Relaxed structures: amorphous SiO2/HfO2 with an oxide layer of 75% Sc and 25% Eu

Each slab has the added oxide between SiO2 below and HfO2 above. Learned potentials melted, quenched and relaxed it. DFT then relaxed only its middle, for up to 12 steps.

A slab (Eu2Hf24O108Sc6Si24), relaxed in r2SCAN:
164
Lattice="10.5 0 0 0 10.5 0 0 0 29" pbc="T T F"
O 3.771 7.743 5.372
O 9.585 5.311 5.476
O 9.465 2.635 5.599
O 1.26 6.575 5.649
O 9.933 0.17 5.65
O 5.697 9.625 5.653
O 1.648 9.165 5.75
O 7.476 1.032 6.013
O 9.752 8.157 6.029
O 6.062 6.858 6.143
Si 2.315 7.725 6.068
Si 10.224 6.617 6.214
Si 5.131 8.196 6.159
O 4.958 1.707 6.349
Si 9.016 1.282 6.367
Si 9.757 3.975 6.404
Si 0.182 9.459 6.366
Si 6.038 0.501 6.476
O 5.662 4.224 6.718
O 0.708 3.971 7.121
Si 4.71 3.021 7.287
O 3.136 3.356 7.315
Si 5.891 5.716 7.317
O 8.655 4.036 7.592
O 2.402 7.455 7.679
O 4.741 8.423 7.73
O 9.818 6.382 7.785
O 0.458 9.829 7.942
O 6.136 0.165 8.035
O 9.345 1.273 7.987
Si 1.774 3.389 8.186
O 4.539 5.926 8.209
O 7.151 5.95 8.306
Si 8.667 5.42 8.426
Si 3.788 7.325 8.485
O 1.317 1.88 8.617
Si 0.189 0.711 8.776
O 5.104 2.772 8.832
O 2.144 4.046 9.668
Si 6.49 10.393 9.659
O 3.523 7.653 10.028
O 8.805 5.248 10.058
O 5.695 9.072 10.156
O 0.067 0.493 10.329
Si 5.602 2.652 10.298
O 7.984 10.235 10.279
O 6.927 3.508 10.452
O 5.839 1.101 10.572
Si 4.388 8.657 10.985
Si 2.683 3.438 11.094
Si 7.648 4.79 11.135
O 2.235 1.88 11.224
O 4.383 3.261 11.225
O 3.486 9.962 11.29
O 6.512 5.905 11.464
Sc 9.394 10.453 11.661
Si 2.509 0.51 12.052
O 4.757 7.746 12.267
O 2.431 4.306 12.426
O 8.162 4.187 12.535
O 1.18 10.161 12.528
Si 5.773 6.547 12.795
O 0.449 6.502 13.221
O 9.174 1.229 13.338
O 3.11 0.948 13.511
O 4.665 5.522 13.455
Sc 2.472 6.19 13.499
Eu 4.557 3.106 13.6
O 6.487 1.734 13.74
O 6.967 7.091 13.739
Sc 8.25 3 13.996
O 5.327 9.701 14.181
Hf 1.69 10.053 14.546
Si 6.401 0.333 14.583
O 9.841 4.248 14.625
Si 10.46 5.807 14.591
O 2.863 8.213 14.576
O 7.873 10.051 14.681
Si 9.527 0.435 14.805
O 10.247 9.449 14.765
O 0.647 1.216 14.914
O 1.529 5.557 15.189
Sc 7.828 7.95 15.281
O 3.244 3.419 15.403
O 5.794 3.718 15.491
O 9.468 6.587 15.637
Eu 1.038 3.281 15.711
Hf 4.329 8.895 15.715
O 5.874 0.694 16.082
O 9.021 1.303 16.105
O 5.962 7.738 16.162
O 2.944 10.382 16.241
Si 4.482 3.801 16.383
O 4.246 5.147 17.289
O 0.629 4.889 17.533
O 8.177 7.878 17.511
O 4.357 2.645 17.601
O 3.813 7.809 17.555
O 0.905 2.29 17.735
O 7.659 5.345 17.73
Hf 9.523 6.255 17.844
Sc 5.978 6.463 17.755
O 0.708 7.499 17.775
O 0.633 10.353 17.802
Hf 6.062 1.293 17.933
O 7.727 2.527 17.917
Sc 2.326 6.282 17.888
Hf 2.427 0.81 18.069
Hf 9.382 1.008 18.14
O 7.485 10.48 18.33
O 4.551 0.007 18.459
Hf 0.725 3.665 19.242
Hf 7.635 3.937 19.276
O 2.48 4.789 19.332
Hf 0.676 8.85 19.25
Hf 4.051 8.764 19.306
Hf 7.899 8.768 19.262
Hf 4.212 3.764 19.374
O 9.489 4.799 19.407
O 5.826 4.949 19.43
O 5.977 7.837 19.501
O 2.38 9.957 19.517
O 9.502 9.982 19.57
O 2.572 2.222 19.69
O 9.619 2.243 19.72
O 9.461 7.434 19.712
O 2.466 7.455 19.746
O 5.88 2.338 19.76
O 0.722 3.409 21.376
O 4.228 3.408 21.37
O 7.726 3.41 21.373
O 0.727 8.66 21.386
O 4.229 8.661 21.386
O 7.73 8.663 21.387
O 0.726 0.882 21.573
O 4.227 0.881 21.572
O 7.727 0.882 21.58
O 0.728 6.134 21.574
O 4.228 6.135 21.569
O 7.727 6.137 21.574
Hf 2.477 1.998 21.856
Hf 5.976 1.997 21.858
Hf 9.476 2 21.862
Hf 2.478 7.251 21.867
Hf 5.977 7.252 21.866
Hf 9.478 7.253 21.868
Hf 0.726 4.663 22.96
Hf 4.227 4.661 22.954
Hf 7.725 4.661 22.958
Hf 0.727 9.916 22.969
Hf 4.226 9.916 22.969
Hf 7.727 9.914 22.973
O 2.478 3.37 23.325
O 5.975 3.368 23.327
O 9.473 3.369 23.333
O 2.477 8.622 23.34
O 5.978 8.62 23.342
O 9.48 8.622 23.343
O 2.476 0.566 23.39
O 5.973 0.563 23.394
O 9.478 0.565 23.394
O 2.478 5.81 23.387
O 5.974 5.809 23.387
O 9.476 5.81 23.388

A slab (Eu2Hf24O108Sc6Si24), relaxed in r2SCAN:
164
Lattice="10.5 0 0 0 10.5 0 0 0 29" pbc="T T F"
O 0.125 0.099 5.328
O 0.422 7.996 5.386
O 2.744 9.601 5.535
O 8.546 9.056 5.632
O 8.246 1.367 5.752
Si 1.164 9.407 5.794
O 7.656 3.997 5.937
O 8.871 6.288 5.895
Si 9.131 0.048 6.035
Si 9.46 7.758 6.115
O 4.395 0.877 6.485
O 6.388 6.367 6.472
O 4.925 8.612 6.55
Si 7.792 2.586 6.742
Si 7.702 5.45 6.671
Si 3.871 9.848 6.72
O 3.899 6.18 7.192
Si 5.206 7.167 7.233
O 3.931 3.467 7.296
O 6.352 2.299 7.396
O 1.158 9.436 7.405
Si 4.771 2.083 7.528
O 9.299 10.493 7.664
O 9.624 7.905 7.751
O 8.867 2.793 7.953
Si 3.706 4.853 8.128
Si 10.282 9.322 8.212
O 7.91 5.144 8.277
O 3.472 9.816 8.307
O 2.251 5.004 8.827
O 5.641 7.363 8.798
O 4.45 1.598 9.041
Si 8.786 3.986 9.064
O 4.849 4.919 9.301
O 10.198 4.706 9.38
Si 3.74 0.23 9.627
O 10.226 9.57 9.767
Si 1.188 4.682 9.961
Si 5.212 6.346 10.005
O 2.304 0.799 10.186
O 1.484 3.19 10.441
O 8.204 3.438 10.492
O 1.716 8.212 10.614
O 3.875 6.887 10.727
Si 0.316 8.842 11.037
O 4.394 10.144 10.963
Si 2.317 2.06 11.171
O 1.492 5.681 11.197
O 6.259 6.129 11.225
Si 2.436 6.999 11.409
O 9.767 7.767 11.637
O 3.734 2.567 11.81
O 6.417 8.683 11.882
O 6.49 2.106 12.023
Si 8.027 2.712 11.951
O 9.171 1.516 12.071
O 0.467 9.923 12.189
O 1.337 1.749 12.454
Si 6.431 7.187 12.458
Si 10.466 0.816 12.743
Si 5.069 2.385 12.782
Sc 4.943 9.555 12.776
O 2.494 7.299 12.977
Si 9.102 7.943 13.092
O 8.287 3.672 13.24
O 7.874 6.876 13.172
O 8.567 9.457 13.423
O 5.303 3.735 13.648
O 5.211 7.251 13.571
O 0.397 4.663 13.738
O 4.63 1.121 13.753
O 0.105 0.814 14.342
O 10.185 7.533 14.253
Eu 1.512 2.844 14.409
Sc 1.676 6.145 14.366
O 6.13 9.535 14.618
O 3.095 4.382 14.731
Hf 9.252 4.489 14.74
Si 7.664 9.967 14.704
O 7.852 1.029 15.096
Si 4.679 4.141 15.118
O 3.689 9.42 15.288
Hf 4.604 7.635 15.468
O 8.246 5.962 15.716
O 10.014 2.985 15.788
O 5.371 5.463 15.797
Hf 4.248 0.729 15.851
O 2.869 6.733 15.857
O 2.529 1.836 16.006
O 8.432 9.187 15.969
Sc 9.643 1.005 16.057
O 5.072 2.829 16.072
O 0.422 5.789 16.13
Hf 9.562 7.38 16.185
O 5.835 7.848 17.065
O 5.707 0.338 17.294
Sc 6.825 5.938 17.324
Eu 6.863 2.365 17.583
O 0.405 7.921 17.612
O 0.528 0.581 17.651
Hf 1.818 6.126 17.675
O 3.198 0.501 17.835
O 8.346 0.607 17.791
O 2.638 4.169 17.815
O 8.008 4.265 17.768
O 8.278 7.524 17.87
Hf 7.097 9.329 17.944
Hf 1.899 2.21 17.963
O 2.954 7.751 18.059
Sc 1.765 9.414 18.319
O 5.381 5.607 18.782
O 0.165 2.658 18.954
O 0.194 5.769 18.965
O 5.31 2.443 19.121
Hf 9.653 0.702 19.34
Hf 4.103 4.183 19.335
Hf 9.3 4.213 19.326
O 5.633 9.307 19.348
Hf 4.489 0.494 19.363
Sc 4.4 7.534 19.361
Hf 9.653 7.607 19.399
O 2.882 2.321 19.745
O 0.247 9.43 19.665
O 8.252 9.381 19.697
O 8.282 2.376 19.807
O 2.979 5.858 19.802
O 8.332 5.954 19.901
O 3.078 9.522 19.882
O 4.167 0.649 21.431
O 9.419 0.65 21.442
O 4.167 4.156 21.436
O 9.418 4.152 21.444
O 4.167 7.648 21.433
O 9.42 7.647 21.442
O 1.64 0.649 21.629
O 6.892 0.65 21.632
O 1.638 4.152 21.623
O 6.893 4.151 21.633
O 1.637 7.646 21.629
O 6.891 7.65 21.635
Hf 2.756 2.401 21.91
Hf 8.009 2.4 21.923
Hf 2.758 5.9 21.915
Hf 8.009 5.902 21.927
Hf 2.755 9.398 21.913
Hf 8.007 9.4 21.925
Hf 0.174 0.648 23.023
Hf 5.417 0.649 23.017
Hf 0.175 4.149 23.024
Hf 5.421 4.15 23.02
Hf 0.172 7.647 23.027
Hf 5.417 7.649 23.021
O 1.322 2.402 23.44
O 4.124 2.401 23.385
O 6.566 2.4 23.444
O 9.379 2.4 23.397
O 1.321 5.895 23.447
O 4.123 5.909 23.394
O 6.565 5.898 23.448
O 9.376 5.905 23.403
O 1.322 9.396 23.446
O 4.124 9.401 23.386
O 6.566 9.4 23.448
O 9.38 9.401 23.396

A slab (Eu2Hf24O108Sc6Si24), relaxed in r2SCAN:
164
Lattice="10.5 0 0 0 10.5 0 0 0 29" pbc="T T F"
O 7.008 1.477 5.382
O 7.602 4.289 5.415
O 7.91 9.407 5.467
O 3.692 1.853 5.582
O 8.846 6.849 5.64
O 3.615 4.779 5.683
O 2.352 7.379 5.758
O 5.194 10.15 5.786
O 0.074 8.82 5.99
Si 6.789 10.482 6.026
O 2.514 9.981 6.084
Si 7.038 2.917 6.152
Si 9.007 8.393 6.193
Si 3.836 0.393 6.336
Si 3.943 3.288 6.337
Si 7.943 5.652 6.287
Si 2.973 6.073 6.505
Si 1.629 8.667 6.479
O 6.534 6.389 6.6
O 5.534 3.272 6.692
O 8.116 2.613 7.318
O 1.665 5.462 7.256
O 4.109 6.675 7.511
O 2.869 3.189 7.566
O 6.96 10.434 7.647
O 8.678 5.124 7.651
O 8.649 8.45 7.792
O 3.984 0.674 7.942
O 0.127 3.354 7.87
Si 5.672 6.67 7.931
Si 1.584 4.051 8.034
O 1.655 8.47 8.105
Si 9.042 3.619 8.166
O 6.181 8.06 8.627
Si 7.398 9.168 8.567
O 5.913 5.393 8.899
Si 3.672 0.583 9.51
O 1.841 4.046 9.64
O 2.133 0.052 9.677
O 8.879 3.375 9.722
Si 1.702 8.982 9.653
O 3.821 2.087 10.056
O 7.495 9.665 10.07
O 4.605 9.944 10.251
Si 5.358 5.572 10.472
O 0.326 8.83 10.471
Si 3.015 3.411 10.583
O 2.776 8.167 10.568
O 4.086 4.624 10.693
O 5.085 7.145 10.797
O 9.116 0.893 10.97
Si 8.753 2.468 11.03
Si 4.283 8.542 11.059
O 7.192 2.607 11.414
Si 8.081 10.208 11.468
O 6.43 5.079 11.593
O 10.056 6.578 11.632
Si 10.213 8.134 11.801
O 2.343 2.928 11.945
O 9.741 3.092 12.141
O 8.828 8.919 12.08
Si 6.551 3.679 12.416
O 4.501 8.929 12.631
O 7.18 0.253 12.681
Sc 0.899 2.408 13.043
O 5.211 3.055 13.042
Eu 9.596 5.188 13.169
O 0.44 8.436 13.284
O 7.601 3.975 13.62
O 0.794 4.125 13.942
O 0.618 0.467 14.018
Si 4.545 8.589 14.22
Si 10.459 9.49 14.434
O 3.514 1.657 14.52
Si 4.575 2.887 14.534
O 3.941 7.144 14.533
Eu 7.073 0.415 14.798
O 6.038 8.94 14.893
O 8.898 9.454 14.923
O 3.855 4.211 15.022
O 8.695 6.037 15.073
O 3.467 9.523 15.087
Hf 2.17 0.586 15.493
O 5.874 2.503 15.533
Sc 1.973 4.285 15.513
Sc 7.329 4.592 15.526
Sc 7.72 7.634 15.695
O 0.907 9.242 15.772
O 1.179 2.344 15.893
O 1.284 6.125 15.931
O 6.243 6.129 15.876
Sc 2.594 7.65 15.887
O 7.043 0.676 17.338
O 1.873 0.472 17.485
O 7.066 4.117 17.468
O 4.232 7.567 17.496
O 4.491 0.764 17.607
O 1.759 4.215 17.618
O 9.773 4.177 17.592
O 9.597 7.721 17.562
O 6.916 7.868 17.564
O 9.832 0.712 17.671
O 4.564 4.212 17.732
Hf 5.758 2.42 17.834
Hf 5.678 5.997 17.834
O 1.645 7.776 17.774
Hf 0.533 2.466 17.871
Hf 0.538 5.962 17.886
Hf 0.473 9.44 17.997
Sc 5.756 9.549 17.977
Hf 3.16 0.665 19.149
Hf 8.347 0.716 19.082
Hf 8.391 4.198 19.102
Hf 8.305 7.739 19.14
Hf 3.141 4.193 19.156
O 7.206 5.956 19.198
Hf 3.091 7.709 19.206
O 1.993 2.38 19.259
O 7.207 2.417 19.268
O 1.965 5.932 19.357
O 7.223 9.537 19.384
O 1.925 9.506 19.463
O 4.511 2.431 19.571
O 9.727 2.482 19.567
O 4.475 6.011 19.598
O 9.712 5.956 19.554
O 4.464 9.425 19.566
O 9.713 9.42 19.587
O 3.333 0.713 21.245
O 8.583 0.696 21.245
O 3.334 4.207 21.239
O 8.583 4.197 21.239
O 3.333 7.715 21.242
O 8.583 7.699 21.243
O 0.613 0.706 21.441
O 5.863 0.704 21.438
O 0.613 4.204 21.441
O 5.862 4.204 21.435
O 0.611 7.709 21.442
O 5.862 7.707 21.437
Hf 4.747 2.455 21.724
Hf 9.998 2.453 21.726
Hf 4.751 5.956 21.72
Hf 10 5.953 21.726
Hf 4.746 9.456 21.727
Hf 9.996 9.456 21.729
Hf 2.083 0.709 22.832
Hf 7.332 0.699 22.829
Hf 2.088 4.207 22.827
Hf 7.335 4.199 22.825
Hf 2.085 7.71 22.829
Hf 7.334 7.7 22.828
O 8.628 2.448 23.198
O 3.381 2.462 23.201
O 8.632 5.943 23.198
O 3.384 5.959 23.193
O 6.19 5.953 23.249
O 8.627 9.444 23.203
O 3.379 9.46 23.202
O 0.938 2.458 23.257
O 6.186 2.452 23.252
O 0.943 5.958 23.252
O 0.936 9.461 23.258
O 6.185 9.452 23.256

A slab (Eu2Hf24O108Sc6Si24), relaxed in r2SCAN:
164
Lattice="10.5 0 0 0 10.5 0 0 0 29" pbc="T T F"
O 0.666 5.363 5.24
O 9.705 2.914 5.322
O 2.442 7.147 5.61
O 10.183 0.298 5.749
O 4.953 0.424 5.681
O 7.594 1.298 5.76
O 0.193 8.203 5.846
O 2.316 9.972 5.847
Si 9.18 1.547 6.099
Si 10.303 4.247 6.056
O 4.221 5.457 6.088
Si 0.956 6.766 6.063
O 5.508 2.968 6.216
O 4.506 8.368 6.309
Si 0.749 9.684 6.312
Si 6.073 1.426 6.363
O 6.653 5.391 6.354
Si 3.874 9.891 6.383
O 9.153 5.271 6.514
Si 3.725 6.947 6.546
Si 5.353 4.503 6.733
O 0.578 3.699 7.377
Si 7.882 5.614 7.359
O 9.308 1.839 7.697
O 0.909 6.389 7.663
O 6.154 0.969 7.928
O 0.769 9.697 7.946
O 3.804 10.355 7.947
O 7.91 7.113 8.009
O 3.369 6.848 8.142
O 5.13 4.514 8.354
Si 10.492 2.656 8.472
O 7.689 4.542 8.58
Si 2.011 6.292 8.848
Si 4.909 0.551 8.897
O 1.204 1.643 8.85
Si 0.751 0.104 9.286
Si 6.321 4.831 9.416
O 2.151 4.811 9.479
Si 7.627 7.365 9.589
O 4.596 1.841 9.833
O 9.997 3.364 9.81
O 6.264 6.459 9.845
O 1.567 7.299 10.043
O 7.738 8.913 9.981
O 5.238 9.878 9.986
O 9.794 0.016 10.05
O 1.79 9.954 10.325
O 8.759 6.686 10.553
O 6.374 4.057 10.786
Si 8.551 9.963 10.935
Si 2.343 4.372 11.043
Si 2.007 8.502 11.014
O 2.73 2.808 11.237
Si 4.139 2.025 11.41
Si 10.147 3.488 11.425
O 3.546 8.434 11.417
Si 4.678 9.596 11.489
O 7.538 0.482 11.634
O 3.42 5.354 11.691
O 0.902 4.44 11.783
O 8.864 4.437 11.85
O 4.028 0.516 12.019
Si 8.6 6.007 11.997
O 9.793 2.169 12.204
Sc 5.233 5.032 12.19
O 9.057 9.142 12.344
O 1.115 8.413 12.373
Eu 7.553 2.526 12.497
O 5.051 2.897 12.451
O 5.712 9.035 12.562
O 7.139 6.124 12.704
O 9.663 6.683 13.036
Si 10.208 8.226 13.082
Eu 7.113 9.741 13.924
O 5.165 5.368 14.176
O 7.655 1.284 14.448
O 7.816 3.957 14.388
O 10.221 8.572 14.681
Hf 7.077 5.71 14.75
O 7.601 7.734 15.128
O 4.74 2.173 15.379
Sc 4.441 4.088 15.541
Sc 8.148 2.577 15.8
O 10.077 2.62 15.891
O 5.657 10.221 15.947
O 2.826 0.446 16.143
Si 4.444 0.795 16.109
Hf 9.232 7.672 16.148
O 2.58 4.131 16.219
Sc 1.386 2.394 16.275
O 6.199 4.846 16.351
O 8.92 5.798 16.402
O 8.351 8.689 17.71
O 4.516 0.93 17.806
O 8.07 0.866 17.789
O 0.845 0.924 17.865
O 0.982 6.082 17.861
O 0.815 8.882 17.887
O 0.968 3.507 18.015
O 4.444 3.543 18.007
O 7.885 3.644 17.956
O 4.341 6.034 17.98
O 4.279 8.905 17.998
Sc 9.791 4.814 18.064
Hf 2.61 10.123 18.143
Sc 6.173 10.182 18.086
Hf 2.624 4.891 18.215
Hf 6.035 4.788 18.279
Hf 9.721 10.28 18.355
O 9.496 6.429 19.343
O 6.409 6.45 19.321
Hf 0.918 7.458 19.394
Hf 4.378 7.523 19.387
Hf 4.463 2.201 19.489
Hf 7.942 2.272 19.457
Hf 7.959 7.679 19.529
O 2.701 1.091 19.563
O 6.22 1.144 19.589
Hf 0.92 2.26 19.552
O 2.635 6.411 19.711
O 9.673 1.118 19.813
O 6.257 8.928 19.826
O 2.665 3.638 19.926
O 9.702 3.633 19.909
O 2.573 8.9 19.875
O 9.662 8.963 19.942
O 6.176 3.622 19.967
O 0.922 2.505 21.575
O 4.425 2.502 21.57
O 7.923 2.506 21.57
O 0.931 7.755 21.557
O 4.425 7.754 21.568
O 7.924 7.756 21.561
O 0.93 5.03 21.759
O 4.428 5.03 21.76
O 7.928 5.034 21.758
O 0.928 10.285 21.754
O 4.429 10.281 21.766
O 7.926 10.284 21.761
Hf 6.178 3.916 22.049
Hf 2.677 9.167 22.046
Hf 9.677 9.171 22.04
Hf 2.678 3.915 22.053
Hf 9.677 3.918 22.054
Hf 6.178 9.168 22.051
Hf 0.93 6.507 23.143
Hf 7.929 6.506 23.146
Hf 0.927 1.25 23.155
Hf 4.428 1.253 23.155
Hf 7.928 1.255 23.154
Hf 4.429 6.501 23.15
O 2.677 2.547 23.529
O 6.175 2.547 23.524
O 9.671 2.551 23.531
O 2.672 7.799 23.52
O 6.181 7.796 23.523
O 9.679 7.801 23.51
O 2.674 0.104 23.574
O 6.18 0.105 23.582
O 9.68 0.107 23.571
O 2.68 5.356 23.575
O 6.179 5.355 23.574
O 9.679 5.361 23.573

A slab (Eu2Hf24O108Sc6Si24), relaxed in r2SCAN:
164
Lattice="10.5 0 0 0 10.5 0 0 0 29" pbc="T T F"
O 9.567 7.525 5.274
O 6.724 8.22 5.253
O 1.742 6.793 5.73
O 4.538 7.1 5.774
Si 8.147 7.855 6.042
Si 5.357 8.448 6.191
Si 0.199 6.823 6.253
O 7.968 3.675 6.423
O 10.166 5.298 6.502
Si 3.17 6.574 6.502
O 4.016 9.436 6.533
O 6.979 1.038 6.715
O 5.403 3.307 6.703
O 3.407 5.007 6.754
O 8.493 9.266 6.824
O 7.877 6.436 6.887
Si 6.842 2.643 7.051
Si 8.683 5.002 7.108
O 6.141 8.973 7.548
Si 7.304 10.127 7.536
Si 4.506 4.257 7.67
O 0.11 7.643 7.654
O 3.148 7.397 7.907
Si 3.329 9.028 7.982
O 1.824 9.548 8.231
O 5.345 5.358 8.583
O 6.963 2.756 8.661
O 3.683 3.305 8.681
O 8.854 4.557 8.682
Si 0.592 8.653 8.818
O 7.638 0.006 9.063
O 9.391 1.949 9.308
O 4.172 9.455 9.298
O 10.077 9.801 9.302
Si 8.325 3.209 9.416
Si 9.032 0.432 9.732
O 5.304 7.379 10.091
O 0.888 7.683 10.088
Si 5.5 5.802 10.169
Si 3.739 3.456 10.314
Si 4.776 8.769 10.651
O 4.305 4.912 10.801
O 4.682 2.282 10.875
O 7.894 3.442 10.903
O 2.33 3.305 11.07
O 9.31 6.339 11.148
O 6.781 5.732 11.181
O 5.998 9.696 11.203
O 8.557 0.454 11.308
Si 0.323 6.875 11.368
O 1.21 5.562 11.712
O 10.431 3.063 11.854
O 3.755 8.346 11.891
Si 7.098 0.033 12.018
Si 1.223 3.965 12.023
Si 8.092 5.85 12.122
O 6.561 1.515 12.456
Si 4.971 2.025 12.451
Sc 8.644 2.659 12.473
O 0.386 7.934 12.605
O 3.992 0.857 12.983
O 8.408 4.577 13.135
O 4.982 3.351 13.337
O 8.094 6.957 13.338
O 7.579 9.933 13.384
Si 3.736 8.042 13.499
O 1.463 3.901 13.7
O 2.371 8.914 14.04
O 5.199 8.418 14.075
Si 0.833 8.208 14.153
O 3.522 6.662 14.402
Sc 8.417 8.599 14.366
O 9.597 2.32 14.454
Sc 3.061 0.495 14.634
Si 0.625 2.876 14.739
O 10.294 9.225 14.837
O 0.732 6.789 14.93
O 6.219 5.509 15.012
O 1.545 1.628 15.069
Sc 5.383 3.644 15.207
Eu 8.422 5.449 15.252
O 4.64 1.673 15.545
Sc 2.088 5.405 15.456
Hf 5.441 7.159 15.619
O 0.407 4.011 15.928
O 7.358 7.732 15.857
O 6.948 0.31 15.954
O 7.401 3.403 15.988
O 4.162 9.787 16.026
Sc 8.521 1.683 16.09
O 3.733 4.391 16.072
Si 5.348 0.428 16.238
O 5.243 7.947 17.547
O 9.248 0.197 17.609
O 8.941 5.293 17.686
O 1.931 5.422 17.677
O 2.017 8.097 17.747
O 9.073 2.741 17.763
O 5.514 2.875 17.847
O 5.654 5.361 17.799
O 9.306 8.017 17.77
Eu 7.406 9.184 17.793
O 2.015 0.085 17.873
O 5.365 0.199 17.877
O 2.052 2.897 17.895
Hf 0.314 3.96 18.094
Hf 3.775 3.997 18.091
Hf 7.261 3.983 18.146
Hf 3.653 9.277 18.134
Hf 0.347 9.232 18.186
Hf 9.056 6.645 19.283
Hf 2.032 6.677 19.304
Hf 5.523 6.664 19.315
Hf 9.054 1.341 19.357
Hf 2.053 1.447 19.356
Hf 5.551 1.489 19.429
O 7.263 7.663 19.399
O 0.267 2.513 19.569
O 3.799 2.522 19.616
O 7.329 2.535 19.56
O 3.777 7.789 19.562
O 7.338 0.038 19.739
O 0.271 5.242 19.705
O 3.752 5.259 19.71
O 0.346 7.788 19.654
O 7.332 5.207 19.794
O 0.23 10.475 19.794
O 3.781 10.49 19.802
O 2.038 1.135 21.44
O 5.549 1.136 21.437
O 9.043 1.142 21.437
O 2.046 6.384 21.432
O 5.541 6.387 21.435
O 9.041 6.389 21.432
O 2.043 3.855 21.628
O 5.542 3.857 21.625
O 9.042 3.862 21.632
O 2.04 9.107 21.629
O 5.542 9.109 21.634
O 9.041 9.112 21.628
Hf 0.294 4.974 21.915
Hf 3.792 4.973 21.915
Hf 7.291 4.976 21.915
Hf 0.291 10.227 21.921
Hf 3.791 10.221 21.92
Hf 7.292 10.227 21.922
Hf 2.041 2.388 23.023
Hf 5.543 2.39 23.019
Hf 9.042 2.389 23.024
Hf 2.041 7.635 23.018
Hf 5.541 7.636 23.021
Hf 9.041 7.639 23.017
O 0.289 1.094 23.398
O 3.794 1.093 23.39
O 7.296 1.095 23.397
O 0.293 3.537 23.447
O 3.793 3.534 23.445
O 7.289 3.538 23.444
O 0.294 6.343 23.386
O 3.792 6.34 23.39
O 7.291 6.344 23.389
O 0.29 8.784 23.445
O 3.788 8.783 23.448
O 7.292 8.785 23.447

A slab (Eu2Hf24O108Sc6Si24), relaxed in r2SCAN:
164
Lattice="10.5 0 0 0 10.5 0 0 0 29" pbc="T T F"
O 8.241 4.316 5.307
O 5.349 4.508 5.439
O 0.232 5.026 5.426
O 10.277 2.437 5.828
O 2.716 5.594 5.84
O 0.695 7.567 5.896
Si 9.689 3.949 6.012
Si 6.854 4.629 6.121
O 0.072 10.287 6.074
Si 1.188 6.043 6.243
O 8.18 1.117 6.268
O 2.595 9.152 6.255
Si 3.985 4.705 6.365
O 5.634 1.477 6.488
Si 9.772 1.103 6.626
O 3.477 3.138 6.603
O 6.851 6.189 6.631
Si 0.996 9.025 6.563
O 5.046 8.304 7.068
Si 7.044 1.832 7.183
Si 4.295 1.884 7.3
O 6.988 3.467 7.273
Si 3.743 9.258 7.404
O 3.729 0.395 7.618
O 9.613 4.097 7.639
O 4.532 5.652 7.615
Si 5.669 6.847 7.57
O 0.929 5.877 7.854
O 0.747 9.041 8.173
O 9.845 1.242 8.278
O 7.288 1.22 8.679
O 4.702 2.615 8.685
Si 10.188 5.199 8.678
O 3.22 8.6 8.797
O 8.946 6.193 8.962
O 6.398 7.083 8.995
Si 1.753 9.095 9.442
Si 8.776 1.144 9.479
Si 7.804 6.944 9.78
O 0.116 4.708 10.12
O 2.022 0.015 10.152
Si 4.49 2.87 10.265
O 8.493 8.294 10.294
O 9.478 0.005 10.419
O 3.511 4.058 10.506
O 0.754 8.341 10.504
O 8.473 2.306 10.594
O 5.975 3.1 10.946
Si 9.801 9.006 10.918
O 3.918 1.465 11.018
O 6.551 0.488 11.325
O 7.27 6.354 11.261
Si 2.318 1.015 11.415
Si 7.087 1.975 11.41
O 1.346 2.221 11.584
Eu 1.688 4.412 11.594
O 5.293 8.369 11.815
Sc 4.866 10.304 12.109
Si 6.241 7.231 12.297
O 2.982 6.035 12.521
O 9.877 8.873 12.54
O 2.609 0.157 12.785
O 7.396 2.484 12.937
Eu 7.766 4.636 12.859
O 5.595 5.887 12.979
Si 4.07 5.414 13.461
O 0.108 6.452 13.452
O 7.272 7.754 13.452
O 4.135 3.757 13.629
Si 10.428 8.039 13.81
O 5.303 0.551 13.855
O 1.24 4.12 13.937
Sc 5.72 2.483 14.298
Si 0.25 5.201 14.546
O 1.292 8.55 14.519
Sc 1.554 0.16 14.682
O 10.086 0.545 14.728
O 6.667 4.256 14.702
O 9.139 4.86 14.69
O 3.717 5.791 15.04
Si 7.692 8.151 14.97
O 9.31 8.156 14.997
Sc 2.993 3.667 15.412
O 7.187 9.603 15.486
O 3.698 9.149 15.554
O 1.769 2.109 15.683
Sc 2.754 7.465 15.689
Sc 5.181 10.396 15.737
O 4.443 2.228 15.826
Hf 8.595 0.728 15.934
O 7.176 6.975 15.945
O 0.894 5.622 15.986
O 6.802 1.712 16.105
Hf 7.609 5.106 16.164
O 1.249 10.385 16.877
O 9.424 2.224 17.055
Hf 0.855 1.834 17.355
O 6.028 4.481 17.446
O 9.038 4.744 17.46
O 3.572 3.689 17.602
O 1.739 7.462 17.561
O 9.147 10.205 17.577
O 4.79 0.446 17.725
Hf 5.382 2.402 17.657
O 4.378 6.818 17.689
O 9.676 7.386 17.868
Hf 0.417 5.734 17.983
Hf 0.43 9.023 18.045
O 0.765 3.695 18.36
Si 5.43 5.753 18.35
O 6.854 6.367 18.783
O 7.338 2.142 18.86
O 2.101 1.647 18.976
Hf 9 3.461 19.024
Hf 3.145 7.413 19.214
Hf 3.534 0.194 19.271
Hf 8.285 0.311 19.324
Hf 2.721 3.665 19.332
O 2.006 5.651 19.341
Hf 8.309 7.51 19.348
O 2.053 9.217 19.261
O 7.26 9.159 19.343
O 9.842 1.792 19.717
O 4.514 2.125 19.661
O 4.592 5.343 19.698
O 9.677 5.443 19.74
O 4.474 8.918 19.768
O 9.828 9.117 19.775
O 3.386 0.236 21.353
O 8.636 0.239 21.356
O 3.388 3.743 21.355
O 8.637 3.736 21.355
O 3.387 7.238 21.354
O 8.636 7.24 21.354
O 5.915 7.239 21.55
O 0.663 0.236 21.551
O 5.916 0.239 21.551
O 0.667 3.737 21.551
O 5.915 3.738 21.552
O 0.665 7.234 21.551
Hf 4.804 1.987 21.835
Hf 10.052 1.988 21.837
Hf 4.802 5.489 21.838
Hf 10.052 5.485 21.838
Hf 4.802 8.989 21.837
Hf 10.051 8.985 21.837
Hf 2.138 0.236 22.938
Hf 7.39 0.238 22.942
Hf 2.14 3.737 22.941
Hf 7.389 3.737 22.942
Hf 2.139 7.235 22.941
Hf 7.388 7.238 22.94
O 3.436 1.989 23.306
O 8.686 1.991 23.313
O 3.435 5.491 23.313
O 8.683 5.489 23.309
O 3.436 8.987 23.311
O 8.687 8.988 23.313
O 0.994 1.987 23.364
O 6.244 1.987 23.366
O 0.993 5.486 23.367
O 6.242 5.489 23.365
O 0.995 8.986 23.361
O 6.245 8.99 23.364
